Relaxed structures: I-42d SiO2(001) on I4/mmm Ca4Bi2O(001)

1 cell of SiO2(001) on 1 of Ca4Bi2O(001), with [100] along [010]; the film is strained by −3.4% and −3.4% in the plane and +1.8% along its normal. The learned potential PET-MAD placed the film on the substrate, for up to three pairs of terminations. DFT then relaxed up to 6 Å on each side of the interface, with the rest of the substrate held and the rest of the film rigid, and the same atoms of each slab alone.

The interface (6 Bi, 12 Ca, 23 O and 10 Si atoms), relaxed in r2SCAN+rVV10:
51
Lattice="4.7218 0 0 0 4.7218 0 0 0 56" pbc="T T F"
Ca 4.719 0 7.516
Bi 2.355 2.361 7.659
Ca 0 2.36 10.042
Ca 2.358 4.721 10.041
O 4.721 4.72 9.977
Bi 2.361 2.361 12.36
Ca 0 0 12.731
Ca 2.361 2.361 15.589
Bi 0 0 15.961
Ca 2.361 0 18.277
Ca 0 2.361 18.277
O 2.361 2.361 18.277
Bi 0 0 20.593
Ca 2.361 2.361 20.965
Ca 0 0 23.822
Bi 2.361 2.361 24.194
O 4.694 4.718 26.206
Ca 2.329 0.009 26.438
Ca 4.7 2.358 26.438
Bi 2.331 2.406 28.703
Ca 4.416 4.683 29.76
O 0.307 1.478 31.161
Si 1.858 1.73 31.206
O 2.685 0.29 31.463
O 2.274 2.679 32.453
Si 2.776 4.147 32.849
O 4.269 3.983 33.405
O 1.884 0.148 33.983
Si 0.498 4.371 34.642
O 4.493 0.769 35.546
O 0.876 3.123 35.583
Si 0.304 1.944 36.51
O 1.483 1.355 37.44
O 3.845 2.531 37.438
Si 2.664 1.944 38.367
O 3.251 0.765 39.297
O 2.078 3.126 39.294
Si 2.665 4.305 40.225
O 1.484 0.17 41.153
O 3.844 3.716 41.154
Si 0.303 4.305 42.082
O 4.448 0.774 43.007
O 0.886 3.142 43.03
Si 0.41 1.902 43.937
O 1.698 1.291 44.687
O 4.069 2.376 45.059
Si 2.792 1.734 45.793
O 3.165 0.4 46.628
O 2.139 2.78 46.827
Si 2.111 4.235 47.479
O 1.128 4.708 48.52

The strained slab of I-42d SiO2(001) alone (20 O and 10 Si atoms), relaxed in r2SCAN+rVV10:
30
Lattice="4.7218 0 0 0 4.7218 0 0 0 32" pbc="T T F"
O 0.842 1.462 6.886
Si 1.89 1.989 7.835
O 1.949 3.463 8.438
O 2.967 1.127 8.684
Si 2.583 4.5 9.485
O 3.844 3.844 10.244
O 1.481 0.211 10.592
Si 0.196 4.327 11.346
O 4.239 0.735 12.281
O 0.676 3.093 12.265
Si 0.091 1.926 13.207
O 1.27 1.336 14.137
O 3.632 2.512 14.136
Si 2.451 1.926 15.064
O 3.038 0.746 15.995
O 1.865 3.107 15.992
Si 2.452 4.286 16.922
O 1.271 0.151 17.851
O 3.631 3.697 17.852
Si 0.09 4.286 18.779
O 4.235 0.755 19.705
O 0.673 3.123 19.728
Si 0.197 1.883 20.635
O 1.485 1.272 21.385
O 3.856 2.357 21.756
Si 2.579 1.715 22.491
O 2.951 0.381 23.326
O 1.926 2.761 23.524
Si 1.898 4.216 24.176
O 0.915 4.689 25.217
